Relaxed structures from a DFT study of Ga on Si's site next to interstitial Mn in Si (Fd-3m)

They can include metastable forms and reference structures, such as a clean host or a free molecule. Learned potentials proposed many of the starting structures, and made any amorphous part.

A periodic cell (GaMnSi255, net moment 4 μB), relaxed in DD-r2SCAN (8.5% exact exchange):
257
Lattice="-10.8755 10.8755 10.8755 10.8755 -10.8755 10.8755 10.8755 10.8755 -10.8755" pbc="T T T"
Si 12.221 9.466 -6.784
Si 9.466 12.242 -6.818
Si 5.438 5.437 -5.438
Si 10.875 5.436 -5.437
Si 13.59 8.146 -5.425
Si 8.153 8.153 -5.444
Si 10.848 10.844 -5.409
Si 8.148 13.599 -5.429
Si 4.08 4.079 -4.078
Si 9.516 4.077 -4.078
Si 14.952 4.079 -4.081
Si 6.796 6.797 -4.077
Si 12.238 6.785 -4.071
Si 4.077 9.515 -4.078
Si 9.487 9.507 -4.05
Si 6.789 12.234 -4.075
Si 5.434 2.717 -2.715
Si 10.874 2.718 -2.717
Si 8.156 5.436 -2.719
Si 13.593 5.429 -2.712
Si 5.436 8.156 -2.719
Si 10.881 8.153 -2.716
Si 2.718 10.874 -2.718
Si 8.141 10.882 -2.704
Si 5.433 13.594 -2.718
Si 4.074 1.357 -1.354
Si 9.514 1.359 -1.359
Si 6.797 4.077 -1.36
Si 12.234 4.073 -1.355
Si 17.665 4.081 -1.367
Si 4.078 6.795 -1.36
Si 9.514 6.797 -1.359
Si 14.952 6.797 -1.36
Si 1.359 9.514 -1.359
Si 6.789 9.513 -1.352
Si 4.075 12.235 -1.358
Si 9.512 12.234 -1.352
Si 6.796 14.95 -1.359
Si 1.359 14.952 -1.36
Si 4.079 17.653 -1.379
Si 10.873 -0.001 -0.001
Si 2.707 2.724 0.002
Si 8.152 2.717 0.003
Si 13.593 2.715 0.003
Si 19.02 2.714 -0.015
Si 5.438 5.436 -0.001
Si 10.876 5.437 0
Si 16.309 5.438 0
Si 2.72 8.155 0
Si 8.156 8.156 0.002
Si 0.003 10.875 0.003
Si 5.434 10.877 0.004
Si 2.717 13.595 0.001
Si 0.002 16.314 0.001
Si 5.439 16.31 -0.001
Si 2.726 19.008 -0.026
Si 9.514 -1.36 1.359
Si 14.953 -1.356 1.361
Si 1.343 1.381 1.359
Si 6.791 1.357 1.363
Si 12.233 1.357 1.36
Si 17.667 1.358 1.354
Si 4.081 4.071 1.356
Si 9.515 4.079 1.357
Si 14.952 4.077 1.36
Si 1.36 6.796 1.362
Si 6.797 6.795 1.359
Si 12.235 6.796 1.361
Si -1.359 9.516 1.36
Si 4.077 9.516 1.36
Si 9.516 9.515 1.361
Si 1.359 12.235 1.361
Si 6.795 12.234 1.363
Si -1.357 14.954 1.361
Si 4.077 14.954 1.36
Si 1.361 17.675 1.359
Si -1.356 20.387 1.355
Ga 2.8 -0.114 2.638
Si 10.873 -2.718 2.72
Si 8.154 0 2.719
Si 13.592 -0.001 2.719
Si 19.021 -0.014 2.702
Si 5.436 2.724 2.73
Si 10.874 2.72 2.717
Si 16.311 2.717 2.718
Si -0.098 2.769 2.658
Si 2.725 5.428 2.712
Si 8.162 5.442 2.719
Si 13.593 5.436 2.72
Si 0.001 8.156 2.719
Si 5.437 8.155 2.717
Si 10.877 8.158 2.72
Si -2.717 10.875 2.721
Si 2.72 10.876 2.718
Si 8.155 10.874 2.72
Si 0 13.595 2.72
Si 5.436 13.595 2.72
Si 2.719 16.315 2.719
Si -0.013 19.021 2.722
Si 4.078 -4.075 4.076
Si 9.513 -4.077 4.079
Si 14.952 -4.08 4.078
Si 6.788 -1.353 4.077
Si 12.233 -1.359 4.078
Si 17.667 -1.362 4.077
Mn 1.382 1.362 4.055
Si 4.079 1.38 4.094
Si 9.515 1.36 4.076
Si 14.952 1.357 4.076
Si 1.366 4.065 4.071
Si 6.807 4.081 4.074
Si 12.233 4.077 4.079
Si 17.667 4.077 4.079
Si -1.355 6.796 4.079
Si 4.075 6.796 4.077
Si 9.519 6.8 4.078
Si 14.951 6.798 4.079
Si -4.077 9.515 4.08
Si 1.362 9.516 4.075
Si 6.796 9.514 4.078
Si -1.359 12.235 4.079
Si 4.076 12.235 4.078
Si 9.516 12.233 4.079
Si 1.359 14.955 4.078
Si -1.367 17.661 4.074
Si 5.436 -5.437 5.435
Si 10.874 -5.436 5.437
Si 8.151 -2.713 5.435
Si 13.593 -2.718 5.435
Si 5.434 0.014 5.445
Si 10.874 0.002 5.435
Si 16.311 -0.001 5.436
Si 8.158 2.719 5.438
Si 13.592 2.713 5.434
Si 0.001 5.424 5.437
Si 10.876 5.439 5.439
Si 16.31 5.438 5.437
Si 5.458 5.455 5.429
Si -2.716 8.154 5.437
Si 2.718 8.156 5.436
Si 8.163 8.163 5.438
Si -5.437 10.874 5.44
Si 0.005 10.876 5.432
Si 5.435 10.875 5.435
Si -2.721 13.593 5.439
Si 2.717 13.595 5.437
Si 8.155 13.593 5.437
Si 2.778 2.767 5.535
Si 6.796 -4.078 6.794
Si 12.234 -4.075 6.794
Si 4.082 -1.364 6.794
Si 9.514 -1.356 6.793
Si 1.379 1.366 6.849
Si 6.806 1.356 6.802
Si 12.234 1.358 6.797
Si -1.363 4.077 6.801
Si 4.123 4.139 6.847
Si 9.518 4.078 6.797
Si 14.951 4.071 6.789
Si -4.078 6.795 6.794
Si 1.359 6.796 6.793
Si 6.807 6.807 6.8
Si 12.234 6.799 6.799
Si -6.797 9.515 6.798
Si -1.351 9.515 6.788
Si 4.077 9.516 6.796
Si 9.52 9.52 6.799
Si -4.079 12.234 6.799
Si 1.358 12.235 6.797
Si 6.793 12.234 6.793
Si 10.875 -2.713 8.149
Si 13.593 5.425 8.144
Si -2.706 10.874 8.143
Si 10.874 -8.156 8.154
Si 8.155 -5.437 8.152
Si 13.594 -5.433 8.15
Si 5.439 -2.72 8.157
Si 2.736 -0.015 8.168
Si 8.162 0.001 8.162
Si -0.01 2.724 8.166
Si 5.452 2.714 8.168
Si 10.876 2.718 8.157
Si -2.721 5.437 8.159
Si 8.16 5.438 8.157
Si 2.712 5.458 8.178
Si -5.436 8.154 8.153
Si 0 8.154 8.154
Si 5.438 8.159 8.157
Si 10.878 8.162 8.162
Si -8.157 10.875 8.158
Si 2.716 10.875 8.155
Si 8.151 10.876 8.151
Si 5.433 13.593 8.151
Si 12.239 -6.794 9.506
Si 9.512 -4.068 9.505
Si 1.361 -1.363 9.521
Si 6.797 -1.358 9.516
Si 4.083 1.358 9.522
Si 9.52 1.358 9.52
Si 1.359 4.077 9.521
Si 6.804 4.081 9.523
Si -1.357 6.795 9.515
Si 4.081 6.809 9.528
Si 9.518 6.798 9.517
Si -9.515 9.522 9.524
Si -4.058 9.514 9.495
Si 1.358 9.515 9.515
Si 6.797 9.517 9.515
Si 4.074 12.234 9.513
Si 9.511 12.232 9.507
Si -5.411 10.869 10.848
Si 10.868 -10.861 10.879
Si 10.884 -5.42 10.855
Si 2.72 -2.721 10.879
Si 8.156 -2.716 10.875
Si 0.001 -0.001 10.878
Si 5.443 0 10.88
Si -2.72 2.718 10.881
Si 2.72 2.717 10.877
Si 8.161 2.718 10.88
Si 0.001 5.438 10.879
Si 5.438 5.438 10.879
Si -2.716 8.154 10.873
Si 2.716 8.163 10.882
Si 8.156 8.156 10.874
Si 5.433 10.876 10.87
Si 9.465 -6.736 12.189
Si 6.785 -4.067 12.232
Si 4.076 -1.356 12.236
Si 1.361 1.357 12.237
Si 6.8 1.359 12.238
Si -1.352 4.071 12.237
Si 4.078 4.077 12.236
Si -4.059 6.777 12.234
Si 1.359 6.798 12.238
Si 6.798 6.797 12.236
Si -6.72 9.442 12.157
Si 8.135 -5.417 13.601
Si 5.431 -2.713 13.597
Si 2.718 -0.001 13.596
Si 0.004 2.713 13.596
Si 5.435 2.715 13.595
Si -2.707 5.425 13.595
Si 2.717 5.436 13.595
Si 8.149 5.429 13.595
Si -5.413 8.132 13.587
Si 5.434 8.154 13.593
Si 1.36 -1.359 14.955
Si 4.077 1.357 14.955
Si -4.078 4.077 14.954
Si 1.358 4.078 14.955
Si 6.793 4.073 14.954
Si 2.718 -2.719 16.315
Si 0.002 0.002 16.314
Si 2.72 2.72 16.314
Si 1.362 1.36 17.673
Si -1.36 4.078 17.671

A periodic cell (GaMnSi255, charge +1, net moment 5 μB), relaxed in r2SCAN:
257
Lattice="-10.8885 10.8885 10.8885 10.8885 -10.8885 10.8885 10.8885 10.8885 -10.8885" pbc="T T T"
Si 9.516 6.797 -6.794
Si 6.797 9.517 -6.794
Si 12.309 9.463 -6.741
Si 9.462 12.309 -6.741
Si 13.659 8.108 -5.386
Si 8.159 8.16 -5.437
Si 10.887 10.887 -5.416
Si 8.107 13.66 -5.386
Si 6.799 6.8 -4.077
Si 12.241 6.784 -4.061
Si 9.516 9.516 -4.075
Si 6.783 12.242 -4.061
Si 10.889 2.721 -2.722
Si 16.333 2.721 -2.723
Si 8.17 5.444 -2.722
Si 13.615 5.432 -2.71
Si 5.444 8.171 -2.722
Si 10.891 8.166 -2.714
Si 2.72 10.889 -2.722
Si 8.166 10.892 -2.714
Si 5.432 13.616 -2.71
Si 9.526 1.361 -1.361
Si 14.97 1.364 -1.363
Si 6.809 4.085 -1.363
Si 12.247 4.078 -1.356
Si 4.084 6.81 -1.363
Si 9.527 6.805 -1.358
Si 1.361 9.527 -1.361
Si 6.805 9.527 -1.358
Si 4.077 12.247 -1.356
Si 1.363 14.97 -1.363
Si 2.811 2.811 -0.089
Si 5.443 0.005 0.001
Si 10.887 0.002 0
Si 16.326 -0.001 -0.001
Si 8.167 2.723 -0.001
Si 13.61 2.72 0.002
Si 0.004 5.444 0.001
Si 10.889 5.444 0.002
Si 5.467 5.467 -0.003
Si 2.723 8.168 -0.001
Si 8.175 8.176 0.001
Si 0.001 10.888 0
Si 5.444 10.889 0.002
Si 2.72 13.61 0.002
Si 17.689 1.373 1.349
Ga 1.466 1.466 1.256
Si 1.373 17.689 1.349
Si 9.528 -1.36 1.361
Si 14.966 -1.36 1.36
Si 6.807 1.361 1.361
Si 12.247 1.362 1.36
Si 4.113 4.114 1.356
Si 9.526 4.084 1.361
Si 14.97 4.085 1.359
Si 1.361 6.808 1.361
Si 6.818 6.819 1.362
Si 12.249 6.805 1.362
Si -1.361 9.528 1.361
Si 4.083 9.527 1.361
Si 9.532 9.533 1.363
Si 1.362 12.248 1.36
Si 6.805 12.25 1.362
Si -1.36 14.966 1.36
Si 4.085 14.97 1.359
Si 10.888 -2.722 2.721
Mn 0.047 0.047 2.675
Si 2.756 -0.019 2.741
Si 8.168 0.001 2.721
Si 13.607 0.003 2.719
Si 19.026 -0.001 2.723
Si 5.443 2.721 2.717
Si 10.887 2.722 2.721
Si 16.327 2.723 2.724
Si -0.019 2.757 2.741
Si 2.72 5.444 2.717
Si 8.166 5.444 2.721
Si 13.61 5.445 2.723
Si 0 8.169 2.721
Si 5.444 8.166 2.721
Si 10.889 8.166 2.723
Si -2.723 10.888 2.721
Si 2.722 10.888 2.721
Si 8.166 10.889 2.723
Si 0.002 13.607 2.719
Si 5.444 13.611 2.723
Si 2.722 16.327 2.724
Si -0.002 19.027 2.723
Si 9.529 -4.084 4.083
Si 14.968 -4.083 4.084
Si 6.811 -1.361 4.084
Si 12.247 -1.356 4.078
Si 4.092 1.359 4.097
Si 9.528 1.361 4.083
Si 14.966 1.362 4.082
Si 1.358 4.092 4.097
Si 6.804 4.081 4.082
Si 12.249 4.082 4.08
Si -1.362 6.812 4.084
Si 4.081 6.804 4.082
Si 9.527 6.804 4.081
Si -4.085 9.529 4.083
Si 1.361 9.528 4.083
Si 6.803 9.528 4.081
Si -1.357 12.247 4.078
Si 4.081 12.249 4.08
Si -4.084 14.969 4.084
Si 1.362 14.966 4.082
Si 10.889 -5.444 5.444
Si 8.17 -2.722 5.445
Si 13.609 -2.713 5.435
Si 5.459 0.003 5.449
Si 10.888 0.001 5.444
Si 16.324 0.003 5.444
Si 2.727 2.728 5.443
Si 8.167 2.722 5.442
Si 13.607 2.723 5.445
Si 5.443 5.444 5.441
Si 10.888 5.441 5.439
Si 0.002 5.46 5.449
Si -2.723 8.171 5.445
Si 2.721 8.167 5.442
Si 8.165 8.166 5.44
Si -5.445 10.89 5.444
Si 0 10.888 5.444
Si 5.441 10.889 5.439
Si -2.714 13.609 5.435
Si 2.723 13.608 5.445
Si 0.003 16.325 5.444
Si 9.529 -6.807 6.807
Si 6.809 -4.083 6.805
Si 12.248 -4.069 6.792
Si 4.101 -1.351 6.82
Si 9.529 -1.361 6.807
Si 14.968 -1.361 6.805
Si 1.373 1.373 6.81
Si 6.814 1.363 6.811
Si 12.249 1.361 6.805
Si -1.351 4.101 6.82
Si 4.086 4.087 6.808
Si 9.529 4.08 6.801
Si 14.968 4.084 6.805
Si -4.084 6.81 6.805
Si 1.362 6.814 6.811
Si 6.805 6.805 6.801
Si 12.251 6.799 6.796
Si -6.808 9.529 6.807
Si -1.362 9.529 6.807
Si 4.08 9.53 6.801
Si 9.527 9.527 6.799
Si -4.07 12.249 6.792
Si 1.361 12.249 6.805
Si 6.799 12.251 6.796
Si -1.362 14.969 6.805
Si 4.083 14.969 6.805
Si 13.614 -5.421 8.144
Si -5.422 13.614 8.144
Si 10.893 -8.168 8.167
Si 8.17 -5.444 8.167
Si 5.453 -2.727 8.174
Si 10.889 -2.722 8.167
Si 2.722 -0.001 8.172
Si 8.171 0 8.169
Si -0.002 2.723 8.172
Si 5.445 2.721 8.165
Si 10.888 2.722 8.166
Si 2.72 5.445 8.165
Si 8.161 5.436 8.158
Si 13.609 5.446 8.165
Si -2.727 5.453 8.174
Si -5.445 8.17 8.167
Si 0 8.172 8.169
Si 5.436 8.162 8.158
Si 10.89 8.161 8.151
Si -8.168 10.894 8.167
Si -2.723 10.89 8.167
Si 2.722 10.888 8.166
Si 8.161 10.891 8.151
Si 6.803 -6.802 9.524
Si 12.254 -6.775 9.497
Si 4.083 -4.083 9.531
Si 9.529 -4.084 9.53
Si 1.362 -1.36 9.533
Si 6.81 -1.359 9.531
Si -1.36 1.362 9.533
Si 4.085 1.364 9.529
Si 9.53 1.361 9.529
Si -4.083 4.084 9.531
Si 1.363 4.085 9.529
Si 6.805 4.08 9.527
Si -6.802 6.803 9.524
Si -1.359 6.81 9.531
Si 4.08 6.806 9.527
Si 9.537 6.791 9.509
Si -4.085 9.529 9.53
Si 1.36 9.531 9.529
Si 6.79 9.538 9.509
Si 12.246 9.514 9.519
Si 9.513 12.247 9.519
Si -6.776 12.255 9.497
Si 8.107 8.108 10.839
Si 8.167 -8.161 10.883
Si 5.445 -5.443 10.89
Si 2.723 -2.722 10.891
Si 8.169 -2.721 10.889
Si 0.002 0.003 10.892
Si 5.444 0 10.889
Si -2.723 2.723 10.891
Si 2.72 2.72 10.889
Si 8.166 2.719 10.887
Si -5.444 5.446 10.89
Si -0.001 5.445 10.889
Si 5.432 5.432 10.883
Si 10.887 5.439 10.888
Si -8.161 8.168 10.883
Si -2.722 8.169 10.889
Si 2.719 8.166 10.887
Si 10.869 10.87 10.854
Si 6.799 -4.074 12.248
Si 4.081 -1.357 12.25
Si 6.805 1.361 12.25
Si -1.358 4.082 12.25
Si -4.075 6.799 12.248
Si 1.36 6.805 12.25
Si 9.462 9.463 12.19
Si 9.513 -6.796 12.252
Si 1.362 1.362 12.252
Si 4.077 4.078 12.252
Si 6.783 6.784 12.258
Si -6.797 9.514 12.252
Si 8.161 -5.429 13.608
Si 5.441 -2.717 13.611
Si 2.722 0.002 13.611
Si 0.001 2.722 13.611
Si 5.444 2.721 13.61
Si -2.717 5.441 13.611
Si 2.72 5.444 13.61
Si 8.166 5.437 13.607
Si -5.429 8.161 13.608
Si 5.436 8.166 13.607
Si 6.79 -6.787 14.961
Si 4.08 -4.078 14.969
Si 1.361 -1.36 14.971
Si -1.361 1.361 14.971
Si 4.083 1.361 14.972
Si -4.079 4.08 14.969
Si 1.361 4.084 14.972
Si -6.788 6.791 14.961
Si 5.436 -5.435 16.337
Si 2.721 -2.719 16.332
Si 0 0.001 16.33
Si -2.72 2.722 16.332
Si 2.723 2.723 16.331
Si -5.436 5.436 16.337
Si 5.444 5.444 16.329
Si 1.361 1.361 17.691
Si 4.084 4.085 17.689

A periodic cell (GaMnSi255, net moment 4 μB), relaxed in r2SCAN:
257
Lattice="-10.8885 10.8885 10.8885 10.8885 -10.8885 10.8885 10.8885 10.8885 -10.8885" pbc="T T T"
Si 12.236 9.483 -6.792
Si 9.48 12.256 -6.824
Si 8.164 8.163 -5.451
Si 5.445 5.444 -5.445
Si 10.888 5.443 -5.444
Si 13.606 8.158 -5.432
Si 10.864 10.863 -5.42
Si 8.158 13.614 -5.435
Si 4.085 4.084 -4.083
Si 9.527 4.082 -4.083
Si 14.97 4.084 -4.086
Si 6.805 6.805 -4.082
Si 12.253 6.794 -4.076
Si 4.082 9.527 -4.083
Si 9.502 9.52 -4.058
Si 6.798 12.248 -4.08
Si 5.44 2.72 -2.718
Si 10.887 2.721 -2.72
Si 8.166 5.443 -2.722
Si 13.609 5.436 -2.716
Si 5.442 8.166 -2.722
Si 10.894 8.163 -2.72
Si 2.721 10.887 -2.721
Si 8.153 10.894 -2.709
Si 5.439 13.61 -2.721
Si 4.079 1.359 -1.355
Si 9.525 1.361 -1.36
Si 6.805 4.081 -1.361
Si 12.249 4.078 -1.357
Si 17.686 4.086 -1.368
Si 4.083 6.803 -1.362
Si 9.526 6.805 -1.361
Si 14.97 6.805 -1.362
Si 1.36 9.525 -1.36
Si 6.798 9.525 -1.354
Si 4.08 12.249 -1.359
Si 9.524 12.248 -1.354
Si 1.36 14.971 -1.362
Si 6.804 14.967 -1.361
Si 4.084 17.674 -1.38
Si -0.007 0.015 0.006
Si 10.886 -0.001 -0.001
Si 2.711 2.727 0.003
Si 8.162 2.72 0.003
Si 13.609 2.718 0.002
Si 19.044 2.717 -0.014
Si 5.445 5.443 -0.001
Si 10.889 5.444 -0.001
Si 16.329 5.444 0
Si 2.724 8.164 0.001
Si 8.166 8.166 0.001
Si 0.002 10.888 0.003
Si 5.441 10.89 0.003
Si 2.72 13.611 0.001
Si 0.002 16.334 0.001
Si 5.445 16.329 -0.001
Si 2.729 19.031 -0.025
Si 9.526 -1.362 1.361
Si 14.971 -1.358 1.362
Si 1.346 1.383 1.364
Si 6.799 1.359 1.365
Si 12.248 1.359 1.362
Si 17.689 1.36 1.357
Si 4.086 4.077 1.357
Si 9.527 4.084 1.359
Si 14.97 4.082 1.361
Si 1.362 6.804 1.364
Si 6.805 6.803 1.361
Si 12.249 6.804 1.363
Si -1.361 9.527 1.362
Si 4.082 9.527 1.361
Si 9.527 9.527 1.362
Si 1.361 12.25 1.363
Si 6.803 12.249 1.364
Si -1.359 14.972 1.362
Si 4.082 14.972 1.362
Si 1.362 17.697 1.361
Si -1.358 20.411 1.357
Ga 2.8 -0.113 2.643
Si 10.886 -2.722 2.723
Si 8.164 0 2.722
Si 13.608 -0.001 2.722
Si 19.045 -0.014 2.707
Si 5.441 2.727 2.733
Si 10.887 2.723 2.72
Si 16.331 2.72 2.721
Si -0.096 2.768 2.666
Si 2.727 5.432 2.717
Si 8.172 5.448 2.722
Si 13.61 5.442 2.723
Si 0.001 8.165 2.722
Si 5.443 8.164 2.72
Si 10.89 8.167 2.723
Si -2.721 10.888 2.724
Si 2.723 10.889 2.721
Si 8.165 10.887 2.723
Si 0 13.611 2.724
Si 5.442 13.611 2.723
Si 2.722 16.335 2.722
Si -0.012 19.046 2.727
Si 4.082 -4.08 4.081
Si 9.524 -4.081 4.084
Si 14.97 -4.085 4.083
Si 6.796 -1.354 4.082
Si 12.248 -1.361 4.083
Si 17.689 -1.364 4.082
Mn 1.391 1.375 4.053
Si 4.08 1.383 4.098
Si 9.526 1.362 4.081
Si 14.969 1.358 4.081
Si 1.367 4.067 4.076
Si 6.814 4.085 4.079
Si 12.248 4.082 4.084
Si 17.689 4.082 4.084
Si -1.357 6.803 4.084
Si 4.08 6.804 4.082
Si 9.53 6.808 4.083
Si 14.969 6.806 4.084
Si -4.082 9.526 4.085
Si 1.364 9.527 4.08
Si 6.804 9.525 4.083
Si -1.361 12.25 4.084
Si 4.081 12.25 4.083
Si 9.527 12.248 4.084
Si 1.361 14.972 4.083
Si -1.368 17.683 4.079
Si 5.443 -5.443 5.441
Si 10.887 -5.443 5.444
Si 8.16 -2.716 5.442
Si 13.609 -2.721 5.442
Si 10.887 0.002 5.442
Si 16.33 -0.001 5.443
Si 8.168 2.722 5.445
Si 13.608 2.716 5.44
Si 0.001 5.429 5.443
Si 10.889 5.446 5.446
Si 16.329 5.444 5.443
Si 5.464 5.461 5.435
Si -2.719 8.164 5.444
Si 2.722 8.165 5.443
Si 8.173 8.172 5.444
Si -5.444 10.887 5.446
Si 0.005 10.889 5.439
Si 5.441 10.888 5.441
Si -2.724 13.609 5.445
Si 2.72 13.611 5.444
Si 8.165 13.609 5.444
Si 5.438 0.015 5.451
Si 2.777 2.768 5.539
Si 6.804 -4.083 6.803
Si 12.249 -4.081 6.802
Si 4.087 -1.366 6.802
Si 9.525 -1.357 6.801
Si 6.813 1.358 6.809
Si 12.248 1.359 6.806
Si -1.366 4.082 6.81
Si 9.529 4.083 6.805
Si 14.969 4.076 6.798
Si -4.083 6.803 6.803
Si 1.36 6.803 6.801
Si 6.815 6.815 6.808
Si 12.248 6.807 6.808
Si -6.806 9.527 6.807
Si -1.353 9.527 6.796
Si 4.082 9.527 6.805
Si 9.531 9.531 6.807
Si -4.084 12.249 6.807
Si 1.36 12.25 6.805
Si 6.801 12.248 6.801
Si 1.379 1.367 6.852
Si 4.126 4.142 6.853
Si 10.887 -8.166 8.164
Si 8.165 -5.444 8.162
Si 13.611 -5.44 8.16
Si 5.445 -2.723 8.167
Si 10.888 -2.716 8.159
Si 2.737 -0.014 8.176
Si 8.171 0.001 8.171
Si -0.01 2.726 8.174
Si 5.458 2.717 8.177
Si 10.889 2.721 8.167
Si -2.725 5.444 8.169
Si 8.17 5.445 8.167
Si 13.609 5.432 8.154
Si 2.715 5.463 8.186
Si -5.442 8.163 8.163
Si 0 8.164 8.163
Si 5.444 8.169 8.167
Si 10.89 8.172 8.172
Si -8.167 10.888 8.168
Si -2.709 10.887 8.153
Si 2.719 10.888 8.164
Si 8.161 10.889 8.161
Si 5.44 13.609 8.161
Si 12.254 -6.803 9.518
Si 9.524 -4.073 9.517
Si 1.362 -1.364 9.532
Si 6.805 -1.36 9.527
Si 4.087 1.36 9.532
Si 9.531 1.36 9.531
Si 1.36 4.082 9.532
Si 6.812 4.086 9.534
Si -1.359 6.803 9.527
Si 4.085 6.816 9.539
Si 9.53 6.806 9.528
Si -9.527 9.534 9.536
Si -4.063 9.525 9.507
Si 1.359 9.526 9.526
Si 6.805 9.528 9.527
Si 4.08 12.249 9.524
Si 9.523 12.246 9.519
Si 10.897 -5.427 10.868
Si 2.723 -2.724 10.892
Si 8.165 -2.72 10.888
Si 0.001 -0.001 10.891
Si 5.448 0 10.892
Si -2.724 2.721 10.893
Si 2.723 2.72 10.89
Si 8.171 2.721 10.893
Si 0 5.444 10.891
Si 5.444 5.444 10.892
Si -2.719 8.163 10.886
Si 2.719 8.172 10.894
Si 8.166 8.165 10.887
Si -5.418 10.883 10.862
Si 5.44 10.889 10.884
Si 9.479 -6.746 12.206
Si 6.793 -4.073 12.247
Si -4.065 6.786 12.249
Si -6.73 9.455 12.174
Si 4.081 -1.358 12.25
Si 1.363 1.358 12.251
Si 6.808 1.36 12.253
Si -1.354 4.076 12.252
Si 4.083 4.082 12.251
Si 1.36 6.806 12.252
Si 6.806 6.805 12.251
Si 8.146 -5.425 13.617
Si 5.438 -2.717 13.613
Si 2.722 -0.001 13.612
Si 0.003 2.716 13.612
Si 5.441 2.718 13.611
Si -2.711 5.432 13.612
Si 2.72 5.443 13.611
Si 8.16 5.436 13.611
Si -5.42 8.143 13.604
Si 5.44 8.164 13.609
Si 1.361 -1.361 14.973
Si 4.082 1.359 14.973
Si -4.083 4.082 14.972
Si 1.36 4.082 14.973
Si 6.801 4.078 14.972
Si 2.721 -2.722 16.334
Si 0.002 0.002 16.334
Si 2.723 2.723 16.333
Si 1.363 1.362 17.694
Si -1.362 4.083 17.692
